Relaxed structures from a DFT study of Ta(N(CH3)2)(NH2) adsorbed on N-terminated ε-TaN(10-11)

They can include metastable forms and reference structures, such as a clean host or a free molecule. Learned potentials proposed many of the starting structures, and made any amorphous part.

A slab (C2H8N50Ta49), relaxed in rev-vdW-DF2 with the first 56 atoms held:
109
Lattice="10.7408 0 0 0 10.4199 0 0 0 27.5" pbc="T T F"
N 3.712 1.023 6
N 9.083 3.628 6
N 3.712 6.233 6
N 9.083 8.838 6
Ta 5.541 0 6.553
Ta 0.17 2.605 6.553
Ta 5.541 5.21 6.553
Ta 0.17 7.815 6.553
Ta 2.224 0 6.961
N 7.594 0.559 6.961
Ta 7.594 2.605 6.961
N 2.224 3.164 6.961
Ta 2.224 5.21 6.961
N 7.594 5.769 6.961
Ta 7.594 7.815 6.961
N 2.224 8.374 6.961
Ta 9.648 0 7.369
Ta 4.277 2.605 7.369
Ta 9.648 5.21 7.369
Ta 4.277 7.815 7.369
N 0.735 1.023 7.922
N 6.106 3.628 7.922
N 0.735 6.233 7.922
N 6.106 8.838 7.922
N 5.292 1.023 8.447
N 10.662 3.628 8.447
N 5.292 6.233 8.447
N 10.662 8.838 8.447
Ta 7.12 0 9
Ta 1.75 2.605 9
Ta 7.12 5.21 9
Ta 1.75 7.815 9
Ta 3.803 0 9.408
N 9.174 0.559 9.408
Ta 9.174 2.605 9.408
N 3.803 3.164 9.408
Ta 3.803 5.21 9.408
N 9.174 5.769 9.408
Ta 9.174 7.815 9.408
N 3.803 8.374 9.408
Ta 0.486 0 9.816
Ta 5.857 2.605 9.816
Ta 0.486 5.21 9.816
Ta 5.857 7.815 9.816
N 2.315 1.023 10.369
N 7.685 3.628 10.369
N 2.315 6.233 10.369
N 7.685 8.838 10.369
N 6.872 1.023 10.894
N 1.501 3.628 10.894
N 6.872 6.233 10.894
N 1.501 8.838 10.894
Ta 8.7 0 11.447
Ta 3.33 2.605 11.447
Ta 8.7 5.21 11.447
Ta 3.33 7.815 11.447
Ta 0.011 2.597 11.835
N 5.391 3.173 11.813
N 0.007 0.559 11.855
Ta 5.381 5.208 11.854
N 0.018 5.763 11.86
Ta 0.02 7.804 11.854
N 5.383 8.373 11.867
Ta 5.387 10.416 11.865
Ta 7.447 2.59 12.262
Ta 2.09 5.228 12.28
Ta 7.436 7.822 12.266
Ta 2.067 10.41 12.259
N 3.891 1.024 12.8
N 9.289 3.623 12.794
N 3.897 6.239 12.823
N 9.268 8.837 12.791
N 3.052 3.619 13.287
N 8.413 6.213 13.338
N 8.381 0.971 13.357
N 3.054 8.808 13.365
Ta 10.324 0.023 13.92
Ta 4.976 2.622 13.862
Ta 10.371 5.211 13.948
Ta 4.999 7.804 13.942
Ta 6.871 5.186 14.248
Ta 6.77 0.062 14.326
N 1.595 0.542 14.275
N 7.023 3.173 14.297
N 1.636 5.806 14.335
Ta 1.47 7.813 14.264
N 7.001 8.463 14.317
Ta 1.616 2.575 14.377
Ta 9.134 2.63 14.603
Ta 9.082 7.847 14.59
Ta 3.631 0.016 14.659
Ta 3.698 5.097 14.727
N 5.409 6.161 15.129
N 0.023 3.575 15.175
N 10.719 8.792 15.168
N 5.288 1.128 15.324
Ta 3.709 2.506 16.289
N 3.117 0.448 16.743
N 3.596 4.587 16.867
H 2.144 0.233 16.982
H 1.458 4.814 17.034
H 2.011 3.197 17.415
H 5.564 5.18 17.366
H 3.732 10.345 17.381
C 2.306 4.303 17.511
C 4.583 5.102 17.844
H 4.291 6.108 18.192
H 2.338 4.503 18.592
H 4.652 4.436 18.724

A slab (C2H8N50Ta49), relaxed in rev-vdW-DF2 with the first 56 atoms held:
109
Lattice="10.7408 0 0 0 10.4199 0 0 0 27.5" pbc="T T F"
N 3.712 1.023 6
N 9.083 3.628 6
N 3.712 6.233 6
N 9.083 8.838 6
Ta 5.541 0 6.553
Ta 0.17 2.605 6.553
Ta 5.541 5.21 6.553
Ta 0.17 7.815 6.553
Ta 2.224 0 6.961
N 7.594 0.559 6.961
Ta 7.594 2.605 6.961
N 2.224 3.164 6.961
Ta 2.224 5.21 6.961
N 7.594 5.769 6.961
Ta 7.594 7.815 6.961
N 2.224 8.374 6.961
Ta 9.648 0 7.369
Ta 4.277 2.605 7.369
Ta 9.648 5.21 7.369
Ta 4.277 7.815 7.369
N 0.735 1.023 7.922
N 6.106 3.628 7.922
N 0.735 6.233 7.922
N 6.106 8.838 7.922
N 5.292 1.023 8.447
N 10.662 3.628 8.447
N 5.292 6.233 8.447
N 10.662 8.838 8.447
Ta 7.12 0 9
Ta 1.75 2.605 9
Ta 7.12 5.21 9
Ta 1.75 7.815 9
Ta 3.803 0 9.408
N 9.174 0.559 9.408
Ta 9.174 2.605 9.408
N 3.803 3.164 9.408
Ta 3.803 5.21 9.408
N 9.174 5.769 9.408
Ta 9.174 7.815 9.408
N 3.803 8.374 9.408
Ta 0.486 0 9.816
Ta 5.857 2.605 9.816
Ta 0.486 5.21 9.816
Ta 5.857 7.815 9.816
N 2.315 1.023 10.369
N 7.685 3.628 10.369
N 2.315 6.233 10.369
N 7.685 8.838 10.369
N 6.872 1.023 10.894
N 1.501 3.628 10.894
N 6.872 6.233 10.894
N 1.501 8.838 10.894
Ta 8.7 0 11.447
Ta 3.33 2.605 11.447
Ta 8.7 5.21 11.447
Ta 3.33 7.815 11.447
N 0.022 0.563 11.835
Ta 5.396 5.187 11.85
N 5.379 8.363 11.846
Ta 5.386 10.406 11.85
Ta 0.019 2.596 11.854
N 5.382 3.148 11.86
N 0.015 5.771 11.858
Ta 0.022 7.811 11.861
Ta 7.436 2.612 12.267
Ta 2.073 5.213 12.268
Ta 7.429 7.805 12.261
Ta 2.073 10.409 12.284
N 3.898 1.014 12.811
N 9.273 3.63 12.804
N 3.915 6.222 12.788
N 9.251 8.833 12.784
N 8.402 1.012 13.339
N 3.038 3.606 13.335
N 8.419 6.22 13.337
N 3.058 8.798 13.356
Ta 10.269 0.03 13.87
Ta 4.989 2.597 13.937
Ta 10.341 5.246 13.94
Ta 4.985 7.805 13.921
Ta 6.863 10.387 14.25
N 1.605 0.584 14.342
Ta 1.487 2.636 14.275
N 7.008 3.196 14.321
Ta 6.877 5.206 14.272
N 1.652 5.802 14.333
Ta 1.523 7.808 14.307
N 6.997 8.363 14.336
Ta 9.102 2.648 14.604
Ta 3.733 5.234 14.597
Ta 9.077 7.867 14.588
Ta 3.729 10.374 14.693
N 5.431 0.97 15.135
N 0.016 3.626 15.156
N 5.379 6.173 15.169
N 10.71 8.86 15.288
Ta 1.038 10.271 16.226
N 3.107 0.228 16.762
H 3.37 1.165 17.091
H 3.545 9.962 17.385
H 1.111 8.654 17.895
N 0.129 0.108 17.962
H 9.833 1.906 18.124
C 0.467 9.268 18.591
C 9.99 0.98 18.696
H 10.321 8.64 18.798
H 9.005 0.506 18.871
H 1.065 9.388 19.515
H 10.414 1.25 19.683

A slab (C2H8N50Ta49), relaxed in rev-vdW-DF2 with the first 56 atoms held:
109
Lattice="10.7408 0 0 0 10.4199 0 0 0 27.5" pbc="T T F"
N 3.712 1.023 6
N 9.083 3.628 6
N 3.712 6.233 6
N 9.083 8.838 6
Ta 5.541 0 6.553
Ta 0.17 2.605 6.553
Ta 5.541 5.21 6.553
Ta 0.17 7.815 6.553
Ta 2.224 0 6.961
N 7.594 0.559 6.961
Ta 7.594 2.605 6.961
N 2.224 3.164 6.961
Ta 2.224 5.21 6.961
N 7.594 5.769 6.961
Ta 7.594 7.815 6.961
N 2.224 8.374 6.961
Ta 9.648 0 7.369
Ta 4.277 2.605 7.369
Ta 9.648 5.21 7.369
Ta 4.277 7.815 7.369
N 0.735 1.023 7.922
N 6.106 3.628 7.922
N 0.735 6.233 7.922
N 6.106 8.838 7.922
N 5.292 1.023 8.447
N 10.662 3.628 8.447
N 5.292 6.233 8.447
N 10.662 8.838 8.447
Ta 7.12 0 9
Ta 1.75 2.605 9
Ta 7.12 5.21 9
Ta 1.75 7.815 9
Ta 3.803 0 9.408
N 9.174 0.559 9.408
Ta 9.174 2.605 9.408
N 3.803 3.164 9.408
Ta 3.803 5.21 9.408
N 9.174 5.769 9.408
Ta 9.174 7.815 9.408
N 3.803 8.374 9.408
Ta 0.486 0 9.816
Ta 5.857 2.605 9.816
Ta 0.486 5.21 9.816
Ta 5.857 7.815 9.816
N 2.315 1.023 10.369
N 7.685 3.628 10.369
N 2.315 6.233 10.369
N 7.685 8.838 10.369
N 6.872 1.023 10.894
N 1.501 3.628 10.894
N 6.872 6.233 10.894
N 1.501 8.838 10.894
Ta 8.7 0 11.447
Ta 3.33 2.605 11.447
Ta 8.7 5.21 11.447
Ta 3.33 7.815 11.447
Ta 5.381 5.203 11.835
N 0.02 5.779 11.812
N 0.013 0.557 11.867
Ta 0.016 2.601 11.864
N 5.377 3.165 11.856
Ta 0.011 7.813 11.855
N 5.388 8.369 11.858
Ta 5.39 10.409 11.854
Ta 2.065 0.006 12.266
Ta 7.437 2.596 12.26
Ta 2.077 5.196 12.263
Ta 7.459 7.832 12.28
N 3.897 1.022 12.792
N 9.262 3.628 12.798
N 3.918 6.228 12.796
N 9.268 8.844 12.821
N 8.421 6.222 13.29
N 3.043 8.818 13.338
N 8.424 0.993 13.363
N 3.011 3.577 13.357
Ta 4.954 2.628 13.921
Ta 10.346 5.225 13.859
Ta 5 7.816 13.946
Ta 10.367 10.406 13.943
Ta 1.5 7.793 14.249
N 1.629 0.646 14.318
Ta 1.404 2.665 14.326
N 6.965 3.15 14.277
N 1.649 5.78 14.299
N 7.008 8.411 14.332
Ta 6.842 10.418 14.264
Ta 6.986 5.181 14.389
Ta 3.712 0.033 14.591
Ta 3.762 5.237 14.605
Ta 9.001 2.62 14.656
Ta 9.068 7.701 14.721
N 0.036 8.765 15.131
N 5.349 0.978 15.167
N 5.39 6.183 15.179
N 10.659 3.727 15.321
Ta 9.09 5.108 16.298
N 8.49 3.071 16.743
H 6.809 7.247 16.901
N 8.943 7.162 16.896
H 7.513 2.868 16.977
H 9.1 2.538 17.378
H 0.278 7.209 17.384
C 7.655 7.537 17.538
H 7.623 8.63 17.699
C 10.058 7.565 17.784
H 10.123 8.665 17.854
H 7.549 7.053 18.527
H 9.912 7.153 18.8

A slab (C2H8N50Ta49), relaxed in rev-vdW-DF2 with the first 56 atoms held:
109
Lattice="10.7408 0 0 0 10.4199 0 0 0 27.5" pbc="T T F"
N 3.712 1.023 6
N 9.083 3.628 6
N 3.712 6.233 6
N 9.083 8.838 6
Ta 5.541 0 6.553
Ta 0.17 2.605 6.553
Ta 5.541 5.21 6.553
Ta 0.17 7.815 6.553
Ta 2.224 0 6.961
N 7.594 0.559 6.961
Ta 7.594 2.605 6.961
N 2.224 3.164 6.961
Ta 2.224 5.21 6.961
N 7.594 5.769 6.961
Ta 7.594 7.815 6.961
N 2.224 8.374 6.961
Ta 9.648 0 7.369
Ta 4.277 2.605 7.369
Ta 9.648 5.21 7.369
Ta 4.277 7.815 7.369
N 0.735 1.023 7.922
N 6.106 3.628 7.922
N 0.735 6.233 7.922
N 6.106 8.838 7.922
N 5.292 1.023 8.447
N 10.662 3.628 8.447
N 5.292 6.233 8.447
N 10.662 8.838 8.447
Ta 7.12 0 9
Ta 1.75 2.605 9
Ta 7.12 5.21 9
Ta 1.75 7.815 9
Ta 3.803 0 9.408
N 9.174 0.559 9.408
Ta 9.174 2.605 9.408
N 3.803 3.164 9.408
Ta 3.803 5.21 9.408
N 9.174 5.769 9.408
Ta 9.174 7.815 9.408
N 3.803 8.374 9.408
Ta 0.486 0 9.816
Ta 5.857 2.605 9.816
Ta 0.486 5.21 9.816
Ta 5.857 7.815 9.816
N 2.315 1.023 10.369
N 7.685 3.628 10.369
N 2.315 6.233 10.369
N 7.685 8.838 10.369
N 6.872 1.023 10.894
N 1.501 3.628 10.894
N 6.872 6.233 10.894
N 1.501 8.838 10.894
Ta 8.7 0 11.447
Ta 3.33 2.605 11.447
Ta 8.7 5.21 11.447
Ta 3.33 7.815 11.447
N 0.008 0.549 11.847
N 5.392 3.169 11.835
Ta 0.026 7.791 11.85
Ta 0.015 2.591 11.851
Ta 5.388 5.201 11.852
N 0.012 5.752 11.86
N 5.386 8.375 11.858
Ta 5.393 10.415 11.862
Ta 7.444 2.595 12.28
Ta 2.066 5.215 12.268
Ta 7.445 7.817 12.267
Ta 2.058 10.412 12.262
N 3.883 1.02 12.785
N 9.267 3.618 12.81
N 3.902 6.234 12.806
N 9.287 8.827 12.788
N 3.029 3.616 13.34
N 8.41 6.21 13.332
N 3.05 8.826 13.339
N 8.427 0.982 13.355
Ta 4.904 2.638 13.876
Ta 10.356 5.199 13.938
Ta 4.974 7.847 13.939
Ta 10.354 10.409 13.921
N 1.624 0.551 14.337
Ta 1.486 2.575 14.257
N 6.967 3.187 14.313
Ta 6.864 5.233 14.271
N 1.636 5.798 14.322
Ta 1.508 7.809 14.273
N 7.025 8.404 14.332
Ta 6.902 10.411 14.309
Ta 3.707 0.052 14.585
Ta 3.732 5.252 14.608
Ta 9.104 7.839 14.597
Ta 9.066 2.566 14.698
N 0.044 3.57 15.136
N 5.389 6.224 15.151
N 0.01 8.777 15.168
N 5.354 1.035 15.288
Ta 6.399 2.413 16.258
N 8.447 2.878 16.764
H 8.712 3.826 17.062
H 8.913 2.206 17.382
H 3.88 1.831 17.485
N 5.875 2.093 18.17
C 4.464 1.791 18.418
H 4.348 0.784 18.862
H 4.017 2.526 19.114
H 7.669 2.385 19.245
C 6.611 2.155 19.42
H 6.55 1.191 19.96
H 6.197 2.933 20.09

A slab (C2H8N50Ta49), relaxed in rev-vdW-DF2 with the first 56 atoms held:
109
Lattice="10.7408 0 0 0 10.4199 0 0 0 27.5" pbc="T T F"
N 3.712 1.023 6
N 9.083 3.628 6
N 3.712 6.233 6
N 9.083 8.838 6
Ta 5.541 0 6.553
Ta 0.17 2.605 6.553
Ta 5.541 5.21 6.553
Ta 0.17 7.815 6.553
Ta 2.224 0 6.961
N 7.594 0.559 6.961
Ta 7.594 2.605 6.961
N 2.224 3.164 6.961
Ta 2.224 5.21 6.961
N 7.594 5.769 6.961
Ta 7.594 7.815 6.961
N 2.224 8.374 6.961
Ta 9.648 0 7.369
Ta 4.277 2.605 7.369
Ta 9.648 5.21 7.369
Ta 4.277 7.815 7.369
N 0.735 1.023 7.922
N 6.106 3.628 7.922
N 0.735 6.233 7.922
N 6.106 8.838 7.922
N 5.292 1.023 8.447
N 10.662 3.628 8.447
N 5.292 6.233 8.447
N 10.662 8.838 8.447
Ta 7.12 0 9
Ta 1.75 2.605 9
Ta 7.12 5.21 9
Ta 1.75 7.815 9
Ta 3.803 0 9.408
N 9.174 0.559 9.408
Ta 9.174 2.605 9.408
N 3.803 3.164 9.408
Ta 3.803 5.21 9.408
N 9.174 5.769 9.408
Ta 9.174 7.815 9.408
N 3.803 8.374 9.408
Ta 0.486 0 9.816
Ta 5.857 2.605 9.816
Ta 0.486 5.21 9.816
Ta 5.857 7.815 9.816
N 2.315 1.023 10.369
N 7.685 3.628 10.369
N 2.315 6.233 10.369
N 7.685 8.838 10.369
N 6.872 1.023 10.894
N 1.501 3.628 10.894
N 6.872 6.233 10.894
N 1.501 8.838 10.894
Ta 8.7 0 11.447
Ta 3.33 2.605 11.447
Ta 8.7 5.21 11.447
Ta 3.33 7.815 11.447
N 0.022 0.57 11.809
Ta 5.382 10.412 11.836
Ta 0.012 2.604 11.855
N 5.387 3.158 11.859
Ta 5.389 5.198 11.853
N 0.012 5.768 11.868
Ta 0.014 7.812 11.865
N 5.379 8.374 11.855
Ta 7.455 2.621 12.279
Ta 2.064 5.215 12.267
Ta 7.441 7.806 12.261
Ta 2.079 10.406 12.261
N 3.92 1.018 12.796
N 9.267 3.635 12.818
N 3.896 6.229 12.79
N 9.261 8.838 12.798
N 8.422 1.01 13.295
N 3.039 3.606 13.34
N 8.422 6.204 13.369
N 3.012 8.786 13.354
Ta 10.351 0.017 13.851
Ta 5 2.602 13.948
Ta 10.367 5.196 13.947
Ta 4.95 7.834 13.915
N 1.651 0.569 14.296
Ta 1.501 2.58 14.258
N 7.003 3.2 14.328
Ta 6.845 5.208 14.266
N 1.627 5.857 14.318
Ta 1.404 7.875 14.318
N 6.963 8.36 14.273
Ta 6.989 10.386 14.394
Ta 3.764 0.024 14.604
Ta 3.71 5.242 14.592
Ta 9.067 2.503 14.704
Ta 8.993 7.837 14.68
N 0.033 3.554 15.144
N 5.398 0.965 15.182
N 5.348 6.184 15.162
N 10.661 8.949 15.313
Ta 9.139 10.287 16.303
H 6.459 8.531 16.732
N 8.902 1.919 16.846
N 8.569 8.226 16.822
H 7.957 2.11 17.209
H 9.582 2.406 17.446
H 10.546 7.66 17.395
C 7.216 8.099 17.397
H 6.96 7.036 17.553
C 9.517 7.586 17.765
H 9.266 6.517 17.889
H 7.164 8.611 18.379
H 9.457 8.065 18.762
